Relaxed point defects in CdSb2O6 (P-31m)

Each is one defect in a periodic cell, named by the atoms that it adds and removes. Nearby atoms may have rearranged, and its site needn't be the most stable one. Unless it was free, the lattice is the bulk crystal's, which may come from another functional.

Cd in place of one O atom (Cd9O47Sb16, charge +2), loosely relaxed in r2SCAN:
72
Lattice="0 0 9.6559 5.2602 9.1109 0 -5.2602 9.1109 0" pbc="T T T"
Cd -3.139 9.139 0.277
O -0.668 4.546 1.332
O 1.715 6.239 1.328
O -3.543 6.256 1.348
O 2.031 9.109 1.342
O 1.722 11.979 1.33
O -0.669 13.67 1.338
O -0.926 1.662 1.36
O -0.926 7.474 1.371
O -0.923 10.746 1.38
O -3.54 11.961 1.352
O -0.935 16.548 1.359
Sb 0.04 3.036 2.423
Sb 0.06 6.055 2.402
Sb 0.066 12.164 2.405
Sb 0.04 15.184 2.424
Sb -2.559 7.537 2.543
Sb 2.666 7.582 2.462
Sb 2.668 10.635 2.461
Sb -2.552 10.69 2.56
O -1.611 2.882 3.516
O 0.766 4.544 3.484
O -1.597 6.179 3.533
O 0.99 7.43 3.5
O -4.277 7.477 3.503
O 3.36 9.108 3.525
O -4.275 10.749 3.512
O 0.995 10.79 3.503
O -1.589 12.048 3.543
O 0.77 13.678 3.485
O -1.612 15.337 3.518
O -1.896 9.11 3.569
Cd -2.611 4.529 4.838
Cd 2.646 4.587 4.84
Cd 0.041 9.109 4.823
Cd 5.232 9.11 4.854
O 1.602 2.884 6.132
O 1.631 6.177 6.147
O -0.953 7.393 6.104
O -3.298 9.111 6.081
O 1.895 9.113 6.094
O -0.949 10.83 6.101
O 1.633 12.048 6.148
O 1.604 15.34 6.136
O -0.745 4.502 6.196
O 4.279 7.485 6.189
O 4.28 10.738 6.191
O -0.743 13.722 6.196
Sb -2.619 7.567 7.12
Sb -2.617 10.658 7.113
Sb -0.034 6.023 7.243
Sb 2.561 7.574 7.175
Sb 2.562 10.65 7.177
Sb -0.032 12.201 7.242
Sb -0.026 2.992 7.279
Sb -0.026 15.232 7.279
O -1.858 9.114 8.223
O 0.686 4.514 8.342
O -1.712 6.233 8.296
O 0.919 7.412 8.286
O -4.258 7.549 8.313
O 3.092 9.111 8.294
O -4.253 10.676 8.311
O 0.919 10.811 8.286
O -1.712 11.992 8.291
O 0.685 13.709 8.343
O 3.573 6.299 8.351
O 3.574 11.924 8.352
Cd -2.611 4.543 9.647
Cd 4.707 9.1 9.608
Cd -2.611 13.681 9.649
Cd 0.209 9.111 9.655

Cd in place of one O atom (Cd9O47Sb16, charge +4), loosely relaxed in r2SCAN:
72
Lattice="0 0 9.6559 5.2602 9.1109 0 -5.2602 9.1109 0" pbc="T T T"
Cd -2.636 10.557 0.086
O -0.66 4.503 1.325
O 1.683 6.221 1.303
O -3.552 6.302 1.293
O 4.293 7.439 1.278
O 1.939 9.086 1.322
O 1.679 11.949 1.282
O -0.717 13.625 1.327
O -0.888 1.587 1.353
O -0.985 7.451 1.433
O -1.071 10.72 1.633
O -3.483 11.877 1.563
Sb 0.002 15.203 2.341
Sb 0.074 5.995 2.412
Sb 2.643 7.579 2.406
Sb 2.636 10.594 2.399
Sb 0.105 12.203 2.441
Sb -0.035 2.989 2.456
Sb -2.552 7.367 2.617
Sb -2.539 10.839 3.035
O -4.309 7.523 3.416
O 0.818 13.75 3.422
O 0.779 4.474 3.478
O 0.991 7.375 3.491
O -2.006 9.046 3.524
O 3.312 9.088 3.487
O 0.977 10.781 3.489
O 3.573 11.96 3.49
O -1.615 15.354 3.462
O 0.9 1.582 3.621
O -1.56 6.074 3.599
O -1.474 12.208 3.76
Cd 0.133 9.019 4.837
Cd 2.633 4.757 4.893
Cd 5.11 9.029 4.886
Cd 2.613 13.58 4.9
O 1.591 2.884 6.015
O -3.338 9.017 6.03
O -0.938 10.76 6.028
O 1.61 6.244 6.146
O 1.937 9.1 6.136
O -0.737 4.54 6.165
O -0.97 7.443 6.178
O 4.266 7.401 6.162
O 4.261 10.747 6.172
O 1.633 11.982 6.159
O -0.732 13.662 6.174
O 1.645 15.304 6.162
Sb -2.657 10.604 6.914
Sb -0.039 3.018 7.208
Sb -0.032 6.04 7.246
Sb -2.645 7.547 7.219
Sb 2.595 7.577 7.214
Sb 2.582 10.626 7.235
Sb -0.028 12.141 7.214
Sb -0.01 15.165 7.25
O -1.939 9.155 8.24
O -4.272 10.684 8.201
O -1.78 11.951 8.195
O 0.724 4.496 8.293
O -1.679 6.226 8.348
O 3.601 6.271 8.329
O 0.965 7.36 8.333
O -4.309 7.475 8.309
O 3.18 9.098 8.338
O 0.878 10.748 8.295
O 3.59 11.947 8.338
O 0.657 13.638 8.344
Cd 4.991 9.028 9.494
Cd 2.642 4.721 9.576
Cd 0.18 8.978 9.611
Cd 2.642 13.636 9.607

Cd in place of one O atom (Cd9O47Sb16, charge +3, atomic moments summing to 0.6 μB), loosely relaxed in r2SCAN:
72
Lattice="0 0 9.6559 5.2602 9.1109 0 -5.2602 9.1109 0" pbc="T T T"
Cd -2.774 10.296 0.179
O -0.654 4.513 1.307
O 1.689 6.217 1.309
O -3.564 6.28 1.278
O -0.922 7.492 1.345
O 1.98 9.094 1.322
O 1.701 11.96 1.297
O -0.698 13.641 1.346
O -0.963 16.539 1.297
O -0.876 1.6 1.361
O -3.472 11.92 1.518
O -1.024 10.736 1.576
Sb -0.004 3.015 2.446
Sb 0.038 6.035 2.39
Sb 2.649 7.572 2.414
Sb 2.656 10.603 2.413
Sb 0.104 12.197 2.44
Sb 0.032 15.207 2.37
Sb -2.575 7.553 2.457
Sb -2.522 10.776 2.957
O -4.295 7.526 3.424
O 0.744 4.524 3.482
O -1.634 6.189 3.474
O 0.988 7.394 3.483
O 3.323 9.089 3.499
O 0.996 10.786 3.496
O 3.599 11.978 3.489
O 0.808 13.732 3.453
O -1.606 15.354 3.481
O 0.924 1.624 3.616
O -1.91 9.068 3.638
O -1.498 12.172 3.723
Cd 0.119 9.025 4.838
Cd 2.624 4.726 4.867
Cd 5.137 9.025 4.869
Cd 2.633 13.637 4.851
O 1.606 2.888 6.046
O -3.355 9.026 6.045
O 1.608 6.231 6.144
O 1.926 9.098 6.137
O -0.938 10.767 6.059
O -0.74 4.534 6.158
O -0.984 7.414 6.16
O 4.258 7.395 6.169
O 4.264 10.745 6.16
O 1.629 12.007 6.177
O -0.769 13.644 6.214
O 1.619 15.286 6.162
Sb -2.654 10.599 6.955
Sb -0.037 3.014 7.209
Sb -0.038 6.037 7.246
Sb -2.659 7.535 7.199
Sb 2.586 7.569 7.215
Sb 2.584 10.631 7.22
Sb -0.038 12.128 7.251
Sb -0.029 15.157 7.267
O -1.934 9.12 8.22
O -4.286 10.678 8.207
O 0.717 4.498 8.292
O -1.697 6.208 8.33
O 3.575 6.255 8.343
O 0.949 7.375 8.322
O 3.194 9.097 8.321
O 0.903 10.743 8.31
O -1.77 11.875 8.281
O 3.592 11.944 8.335
O 0.94 16.58 8.304
O 0.644 13.635 8.365
Cd 4.976 9.009 9.533
Cd 2.645 4.649 9.618
Cd 0.196 9.013 9.629
Cd 2.637 13.639 9.627

Cd in place of one Sb atom (Cd9O48Sb15, charge -3), relaxed in r2SCAN:
72
Lattice="0 0 9.6559 5.2602 9.1109 0 -5.2602 9.1109 0" pbc="T T T"
Cd -0.007 0.033 0.083
Cd -2.591 4.543 0.084
Cd 2.602 4.526 0.084
Cd -0.001 9.106 0.063
O -0.746 4.761 1.215
O 4.138 10.633 1.209
O -3.387 11.927 1.214
O 1.69 6.251 1.314
O -3.315 9.071 1.312
O 1.627 11.999 1.307
O -0.686 13.668 1.328
O 1.654 15.347 1.328
O -0.969 16.533 1.327
O -0.947 7.491 1.356
O 1.872 9.093 1.356
O -0.923 10.737 1.357
Cd 0.003 3.031 2.42
Sb 0.001 6.043 2.416
Sb -2.609 7.599 2.414
Sb 2.612 7.599 2.414
Sb -2.651 10.638 2.415
Sb 2.653 10.642 2.408
Sb 0.003 12.125 2.412
Sb -0.001 15.183 2.413
O -1.69 6.253 3.516
O 0.948 7.495 3.47
O -1.867 9.093 3.468
O 3.316 9.074 3.512
O 0.925 10.737 3.468
O -1.625 11.998 3.514
O 0.685 13.669 3.498
O -1.654 15.348 3.5
O 0.97 16.534 3.497
O 0.747 4.764 3.62
O -4.132 10.63 3.619
O 3.387 11.932 3.609
Cd 0.007 0.032 4.743
Cd -2.603 4.526 4.744
Cd 2.597 4.542 4.743
Cd 0.003 9.11 4.765
O -0.725 4.556 6.184
O 1.673 6.231 6.171
O -0.956 7.45 6.165
O -3.328 9.1 6.169
O 1.916 9.11 6.164
O -0.959 10.768 6.165
O 4.305 10.759 6.181
O -3.581 12.013 6.183
O 1.656 11.996 6.171
O -0.715 13.667 6.165
O 1.671 15.322 6.165
O -0.955 16.561 6.164
Sb -0.001 3.034 7.241
Sb 0 6.073 7.241
Sb -2.63 7.592 7.241
Sb 2.631 7.591 7.241
Sb -2.63 10.627 7.24
Sb 2.63 10.627 7.241
Sb 0 12.146 7.242
Sb 0 15.184 7.242
O 0.723 4.555 8.3
O -1.672 6.232 8.313
O 0.957 7.45 8.318
O -1.915 9.111 8.319
O 3.329 9.1 8.312
O -4.305 10.758 8.299
O 0.959 10.767 8.317
O -1.657 11.995 8.312
O 3.581 12.012 8.3
O 0.716 13.667 8.318
O -1.671 15.321 8.319
O 0.956 16.562 8.319

Cd in place of one Sb atom (Cd9O48Sb15, charge -2, atomic moments summing to 0.9 μB), loosely relaxed in r2SCAN:
72
Lattice="0 0 9.6559 5.2602 9.1109 0 -5.2602 9.1109 0" pbc="T T T"
Cd -0.002 9.106 0.04
Cd -0.002 0.019 0.057
Cd -2.607 4.543 0.057
Cd 2.612 4.543 0.056
O -0.747 4.721 1.244
O 4.17 10.649 1.234
O -3.426 11.947 1.245
O 1.683 6.246 1.318
O -3.315 9.081 1.318
O 1.881 9.094 1.347
O -0.935 10.749 1.347
O 1.636 11.995 1.315
O -0.692 13.667 1.329
O 1.659 15.34 1.328
O -0.966 16.538 1.329
O -0.952 7.477 1.35
Cd 0.004 3.03 2.415
Sb 0.002 6.056 2.419
Sb -2.619 7.592 2.414
Sb 2.619 7.596 2.413
Sb -2.637 10.629 2.417
Sb 2.643 10.628 2.405
Sb 0.001 12.134 2.413
Sb 0.002 15.183 2.413
O -1.683 6.247 3.513
O 0.952 7.485 3.476
O -1.883 9.095 3.479
O 3.319 9.082 3.51
O 0.939 10.75 3.476
O -1.635 11.994 3.51
O 0.693 13.667 3.498
O -1.656 15.342 3.497
O 0.967 16.54 3.498
O 0.75 4.726 3.593
O -4.168 10.651 3.588
O 3.428 11.949 3.579
Cd 0 0.018 4.772
Cd -2.61 4.54 4.77
Cd 2.61 4.545 4.77
Cd 0.003 9.11 4.787
O -0.719 4.555 6.177
O 1.671 6.229 6.168
O -0.958 7.448 6.164
O -3.33 9.104 6.167
O 1.918 9.111 6.163
O -0.959 10.771 6.164
O 4.303 10.765 6.175
O -3.584 12.008 6.176
O 1.661 11.997 6.166
O -0.713 13.667 6.164
O 1.671 15.325 6.163
O -0.958 16.558 6.164
Sb 0.001 3.036 7.241
Sb 0 6.073 7.241
Sb -2.63 7.59 7.241
Sb 2.629 7.592 7.241
Sb -2.63 10.628 7.241
Sb 2.629 10.627 7.241
Sb 0 12.147 7.242
Sb 0.001 15.184 7.242
O 0.718 4.555 8.308
O -1.67 6.228 8.316
O 0.957 7.448 8.319
O -1.919 9.11 8.319
O 3.33 9.103 8.315
O -4.302 10.765 8.308
O 0.959 10.77 8.318
O -1.661 11.997 8.317
O 3.585 12.008 8.306
O 0.713 13.666 8.319
O -1.67 15.326 8.319
O 0.957 16.56 8.319

Sb in place of one O atom (Cd8O47Sb17, charge +1), loosely relaxed in r2SCAN:
72
Lattice="0 0 9.6559 5.2602 9.1109 0 -5.2602 9.1109 0" pbc="T T T"
Cd 2.674 4.637 0
Cd 2.67 13.588 0
Cd 0.255 9.112 0.074
Cd 4.348 9.098 0.147
Sb -3.547 9.125 0.375
O -0.778 7.44 1.31
O -0.774 10.783 1.313
O -0.947 1.793 1.395
O 1.751 3.14 1.432
O -0.666 4.589 1.385
O 1.77 6.242 1.401
O 2.177 9.108 1.355
O 1.776 11.976 1.399
O -0.661 13.631 1.389
O 1.747 15.084 1.434
O -0.953 16.418 1.398
Sb -2.535 7.515 2.348
Sb 0.092 6.088 2.435
Sb -2.527 10.712 2.353
Sb 0.102 12.132 2.436
Sb 0.076 3.108 2.472
Sb 2.716 7.555 2.549
Sb 2.72 10.661 2.545
Sb 0.075 15.113 2.478
O -4.244 7.453 3.446
O -1.92 9.112 3.436
O -4.24 10.768 3.441
O -1.57 6.274 3.517
O 1.024 7.477 3.537
O 3.454 9.108 3.548
O 1.03 10.742 3.537
O -1.563 11.951 3.521
O -1.575 2.912 3.597
O 0.724 4.609 3.592
O 0.729 13.612 3.595
O -1.579 15.304 3.601
Cd -2.591 4.595 4.785
Cd -5.158 9.112 4.8
Cd -0.075 9.11 4.769
Cd -2.596 13.629 4.787
O 1.871 9.113 6.012
O 1.617 2.908 6.075
O 1.596 6.184 6.105
O 4.292 7.447 6.104
O -3.282 9.112 6.146
O 4.294 10.776 6.105
O 1.597 12.041 6.104
O 1.615 15.316 6.078
O -0.767 4.58 6.175
O -0.971 7.489 6.199
O -0.968 10.735 6.198
O -0.769 13.644 6.177
Sb 2.571 7.576 7.077
Sb 2.573 10.65 7.078
Sb -0.045 3.052 7.206
Sb -2.672 7.527 7.161
Sb -2.669 10.698 7.157
Sb -0.046 15.173 7.205
Sb -0.029 6.069 7.265
Sb -0.027 12.156 7.265
O 3.163 9.112 8.14
O 0.973 1.714 8.258
O 0.678 4.549 8.313
O -1.71 6.228 8.315
O 3.55 6.286 8.271
O 0.96 7.459 8.267
O 0.962 10.768 8.268
O 3.551 11.941 8.27
O -1.708 11.993 8.315
O 0.679 13.677 8.313
O 0.966 16.512 8.258
O -2.157 9.111 8.496

Sb in place of one O atom (Cd8O47Sb17, charge +3), loosely relaxed in r2SCAN:
72
Lattice="0 0 9.6559 5.2602 9.1109 0 -5.2602 9.1109 0" pbc="T T T"
Cd -2.596 4.519 0.044
Cd -2.586 13.702 0.035
Cd 0.139 9.113 0.06
Cd 3.965 9.067 0.277
O -0.67 4.509 1.347
O -3.592 6.321 1.307
O -3.601 11.807 1.281
O 1.707 6.215 1.402
O 4.214 7.326 1.445
O -0.89 7.455 1.351
O 2.005 9.092 1.444
O -0.902 10.739 1.368
O 4.216 10.843 1.433
O 1.702 11.971 1.401
O -0.681 13.679 1.368
Sb 0.021 6.027 2.413
Sb 0.025 12.165 2.423
Sb 0.04 3.007 2.461
Sb -2.548 7.6 2.479
Sb -2.541 10.602 2.52
Sb 0.047 15.176 2.479
Sb 2.621 7.52 2.618
Sb 2.622 10.666 2.608
O 0.768 4.518 3.489
O -1.645 6.195 3.495
O -4.27 7.5 3.493
O -4.273 10.698 3.501
O -1.645 12.014 3.512
O 0.763 13.665 3.512
O -1.6 2.898 3.607
O 0.935 7.377 3.581
O -1.855 9.095 3.627
O 3.351 9.095 3.59
O 0.938 10.81 3.581
O -1.597 15.3 3.625
Cd -2.592 4.57 4.83
Cd 0.04 9.102 4.831
Cd -2.599 13.661 4.838
Cd -5.236 9.105 4.869
O 1.927 9.123 6.031
O -0.925 1.717 6.096
O 1.641 2.909 6.114
O 1.652 6.177 6.14
O -3.231 9.117 6.137
O 1.651 12.072 6.138
O 1.641 15.33 6.139
O -0.922 16.525 6.103
O -0.708 4.598 6.199
O -0.881 7.476 6.194
O -0.874 10.77 6.182
O -0.716 13.655 6.215
Sb -2.574 7.534 7.122
Sb 2.623 7.58 7.085
Sb -2.571 10.709 7.1
Sb 2.622 10.669 7.085
Sb -0.016 3.062 7.223
Sb -0.016 15.186 7.242
Sb 0.037 6.067 7.304
Sb 0.037 12.18 7.302
O 3.37 9.126 8.02
O 0.739 4.523 8.348
O -1.656 6.255 8.331
O 3.608 6.327 8.321
O -4.199 7.511 8.286
O 1.02 7.482 8.291
O -4.197 10.747 8.26
O 1.018 10.765 8.29
O 3.609 11.933 8.306
O -1.662 11.985 8.321
O 0.731 13.717 8.363
O -2.138 9.131 8.488
Sb -3.882 9.161 9.592

Sb in place of one O atom (Cd8O47Sb17, charge +5), loosely relaxed in r2SCAN:
72
Lattice="0 0 9.6559 5.2602 9.1109 0 -5.2602 9.1109 0" pbc="T T T"
Cd 0.163 9.113 0.056
Cd 4.027 9.093 0.261
O -0.686 4.537 1.34
O -3.595 6.36 1.301
O -3.594 11.84 1.293
O -0.688 13.673 1.348
O 1.713 6.258 1.356
O -0.993 7.443 1.4
O 4.25 7.374 1.429
O 2.026 9.104 1.402
O -0.989 10.769 1.402
O 4.258 10.826 1.422
O 1.715 11.955 1.355
Sb 0.012 3.038 2.448
Sb 0.069 6.027 2.396
Sb 0.073 12.184 2.399
Sb 0.01 15.171 2.456
Sb -2.553 7.391 2.612
Sb 2.625 7.551 2.586
Sb 2.628 10.659 2.579
Sb -2.549 10.823 2.615
O -2.03 9.107 3.374
O 0.815 4.518 3.455
O 0.93 7.412 3.544
O -4.279 7.48 3.506
O -4.276 10.737 3.507
O 0.935 10.799 3.543
O 0.814 13.692 3.463
O -1.612 2.895 3.579
O -1.555 6.111 3.605
O 3.353 9.106 3.574
O -1.554 12.103 3.606
O -1.613 15.318 3.59
Cd 0.043 9.11 4.801
Cd -2.6 4.504 4.878
Cd 2.658 4.605 4.88
Cd -5.256 9.113 4.875
O 1.932 9.117 6.038
O -0.93 1.708 6.098
O 1.619 2.89 6.124
O 1.661 6.174 6.139
O -0.852 7.453 6.124
O -3.18 9.115 6.068
O -0.849 10.78 6.122
O 1.657 12.06 6.14
O 1.622 15.34 6.133
O -0.927 16.525 6.1
O -0.704 4.583 6.197
O -0.707 13.653 6.203
Sb -2.535 7.523 7.043
Sb -2.535 10.71 7.033
Sb 2.618 7.578 7.092
Sb 2.615 10.657 7.093
Sb -0.031 3.052 7.222
Sb -0.029 15.183 7.227
Sb 0.047 6.052 7.29
Sb 0.045 12.181 7.292
O 3.374 9.119 8.034
O 0.739 4.495 8.349
O -1.661 6.266 8.293
O 3.624 6.339 8.33
O 1.01 7.467 8.29
O -4.179 7.622 8.268
O -4.179 10.615 8.258
O 1.01 10.766 8.292
O 3.622 11.901 8.325
O -1.667 11.966 8.29
O -2.02 9.119 8.405
O 0.735 13.736 8.355
Sb -3.691 9.127 9.498
Cd -2.579 4.505 9.639
Cd -2.576 13.724 9.638

Sb in place of one O atom (Cd8O47Sb17, charge +2, atomic moments summing to 0.7 μB), loosely relaxed in r2SCAN:
72
Lattice="0 0 9.6559 5.2602 9.1109 0 -5.2602 9.1109 0" pbc="T T T"
Cd -2.588 4.495 0.013
Cd 0.208 9.11 0.048
Cd -2.584 13.735 0.013
Cd 4.17 9.088 0.236
Sb -3.691 9.158 0.165
O 1.694 2.976 1.338
O -0.841 7.45 1.314
O -0.826 10.772 1.314
O 1.691 15.25 1.346
O -0.998 1.781 1.413
O -0.682 4.56 1.369
O 1.73 6.237 1.398
O 2.096 9.106 1.396
O 1.746 11.984 1.399
O -0.674 13.656 1.371
O -1.014 16.417 1.416
Sb 0.05 6.067 2.418
Sb -2.552 7.557 2.391
Sb -2.54 10.665 2.385
Sb 0.065 12.151 2.419
Sb 0.054 3.072 2.467
Sb 0.051 15.144 2.473
Sb 2.662 7.543 2.582
Sb 2.672 10.668 2.576
O -4.266 7.487 3.449
O -4.254 10.732 3.44
O 0.746 4.577 3.539
O -1.619 6.24 3.496
O -1.898 9.112 3.487
O -1.61 11.982 3.491
O 0.751 13.641 3.543
O -1.584 2.903 3.611
O 0.97 7.437 3.555
O 3.405 9.105 3.565
O 0.982 10.78 3.554
O -1.593 15.306 3.614
Cd -2.588 4.582 4.81
Cd -5.187 9.113 4.827
Cd -0.026 9.11 4.789
Cd -2.59 13.637 4.811
O 1.899 9.114 6.011
O -0.928 1.659 6.123
O 1.63 2.893 6.091
O 1.639 6.167 6.113
O -3.233 9.113 6.129
O 1.644 12.059 6.115
O 1.633 15.331 6.094
O -0.933 16.564 6.117
O -0.725 4.559 6.187
O -0.916 7.465 6.179
O -0.908 10.765 6.169
O -0.725 13.668 6.189
Sb -2.609 7.527 7.132
Sb 2.597 7.574 7.077
Sb -2.6 10.699 7.118
Sb 2.598 10.651 7.081
Sb -0.015 3.032 7.231
Sb -0.014 15.199 7.231
Sb 0.014 6.048 7.269
Sb 0.019 12.181 7.268
O 3.214 9.112 8.11
O 0.719 4.524 8.329
O -1.673 6.225 8.304
O 3.587 6.306 8.293
O -4.212 7.458 8.283
O 0.987 7.453 8.268
O -4.196 10.772 8.285
O 0.988 10.774 8.269
O 3.59 11.919 8.294
O -1.671 11.998 8.299
O 0.72 13.703 8.33
O -2.118 9.114 8.483

Sb in place of one O atom (Cd8O47Sb17, charge +4, atomic moments summing to 0.7 μB), loosely relaxed in r2SCAN:
72
Lattice="0 0 9.6559 5.2602 9.1109 0 -5.2602 9.1109 0" pbc="T T T"
Cd -2.578 4.505 0
Cd 0.15 9.112 0.047
Cd 4.006 9.098 0.262
O -0.675 4.531 1.343
O -3.588 6.339 1.293
O -3.59 11.862 1.286
O 1.715 6.242 1.375
O 4.236 7.358 1.43
O -0.934 7.453 1.368
O 2.02 9.106 1.418
O -0.931 10.762 1.371
O 4.24 10.848 1.427
O 1.717 11.972 1.376
O -0.677 13.681 1.35
Sb 0.055 6.031 2.404
Sb 0.058 12.182 2.407
Sb 0.031 3.032 2.453
Sb -2.546 7.496 2.53
Sb -2.543 10.718 2.533
Sb 0.031 15.18 2.458
Sb 2.627 7.544 2.595
Sb 2.629 10.669 2.592
O 0.792 4.524 3.477
O -1.598 6.162 3.543
O -4.267 7.502 3.482
O -1.93 9.107 3.489
O -4.265 10.715 3.484
O -1.598 12.053 3.544
O 0.791 13.688 3.483
O -1.6 2.9 3.594
O 0.937 7.403 3.559
O 3.357 9.107 3.578
O 0.941 10.81 3.56
O -1.601 15.315 3.6
Cd 0.03 9.11 4.805
Cd -2.592 4.541 4.852
Cd -5.237 9.112 4.866
Cd -2.593 13.682 4.852
O 1.927 9.116 6.025
O -0.923 1.704 6.095
O 1.634 2.892 6.118
O 1.661 6.166 6.129
O -0.863 7.458 6.149
O -3.198 9.115 6.097
O -0.86 10.773 6.147
O 1.66 12.065 6.129
O 1.635 15.338 6.126
O -0.921 16.527 6.097
O -0.702 4.581 6.192
O -0.704 13.653 6.198
Sb -2.548 7.527 7.078
Sb 2.618 7.573 7.079
Sb -2.547 10.705 7.071
Sb 2.617 10.66 7.079
Sb -0.019 3.05 7.221
Sb -0.018 15.183 7.227
Sb 0.047 6.052 7.286
Sb 0.047 12.18 7.287
O 3.358 9.117 8.024
O 0.741 4.505 8.344
O -1.653 6.254 8.303
O 3.619 6.327 8.315
O 1.015 7.467 8.283
O -4.178 7.552 8.272
O -4.178 10.682 8.264
O 1.015 10.764 8.284
O 3.618 11.908 8.311
O -1.656 11.977 8.3
O 0.739 13.725 8.349
O -2.09 9.118 8.445
Sb -3.804 9.126 9.556
Cd -2.576 13.721 9.654

Sb in place of one Cd atom (Cd7O48Sb17, charge +3), relaxed in r2SCAN:
72
Lattice="0 0 9.6559 5.2602 9.1109 0 -5.2602 9.1109 0" pbc="T T T"
Cd 2.611 4.554 0.008
Cd -0.021 9.111 0.01
Sb 5.238 9.111 0.008
Cd 2.611 13.669 0.008
O 4.388 7.631 1.225
O -3.575 9.111 1.226
O 4.389 10.59 1.226
O 1.643 2.876 1.267
O -0.707 4.542 1.313
O 1.656 6.241 1.315
O -1.004 7.439 1.314
O 1.924 9.111 1.263
O -1.003 10.784 1.313
O 1.655 11.981 1.314
O -0.709 13.681 1.316
O 1.643 15.346 1.27
Sb 0.02 3.05 2.38
Sb -0.019 6.076 2.41
Sb -2.66 7.558 2.382
Sb 2.586 7.619 2.378
Sb 2.586 10.604 2.377
Sb -2.659 10.664 2.38
Sb -0.019 12.146 2.41
Sb 0.019 15.174 2.382
O 3.609 6.282 3.384
O -2.008 9.112 3.382
O 3.608 11.944 3.379
O 0.943 1.669 3.458
O 0.709 4.555 3.478
O -1.701 6.206 3.478
O 0.936 7.468 3.475
O 3.316 9.112 3.457
O 0.937 10.755 3.475
O -1.7 12.016 3.477
O 0.709 13.668 3.48
O 0.943 16.554 3.461
Cd 2.613 4.56 4.835
Cd -0.013 9.111 4.84
Cd 5.238 9.112 4.838
Cd 2.613 13.661 4.835
O -0.747 4.551 6.194
O 1.661 6.207 6.196
O 4.277 7.443 6.216
O -0.975 7.465 6.195
O -3.356 9.111 6.214
O -0.975 10.757 6.195
O 4.276 10.779 6.214
O 1.661 12.016 6.195
O -0.746 13.671 6.195
O 1.613 2.829 6.288
O 1.97 9.111 6.293
O 1.614 15.391 6.292
Sb -0.056 3.047 7.293
Sb -0.021 6.074 7.261
Sb -2.624 7.619 7.293
Sb 2.62 7.556 7.296
Sb -2.625 10.603 7.293
Sb 2.62 10.666 7.295
Sb -0.021 12.149 7.262
Sb -0.056 15.175 7.295
O 0.834 1.48 8.449
O 0.672 4.541 8.357
O -1.694 6.243 8.358
O 3.58 6.235 8.408
O 0.961 7.437 8.36
O -1.959 9.111 8.404
O 3.53 9.111 8.447
O 0.962 10.785 8.359
O -1.695 11.98 8.357
O 3.58 11.988 8.406
O 0.671 13.681 8.36
O 0.833 16.744 8.448
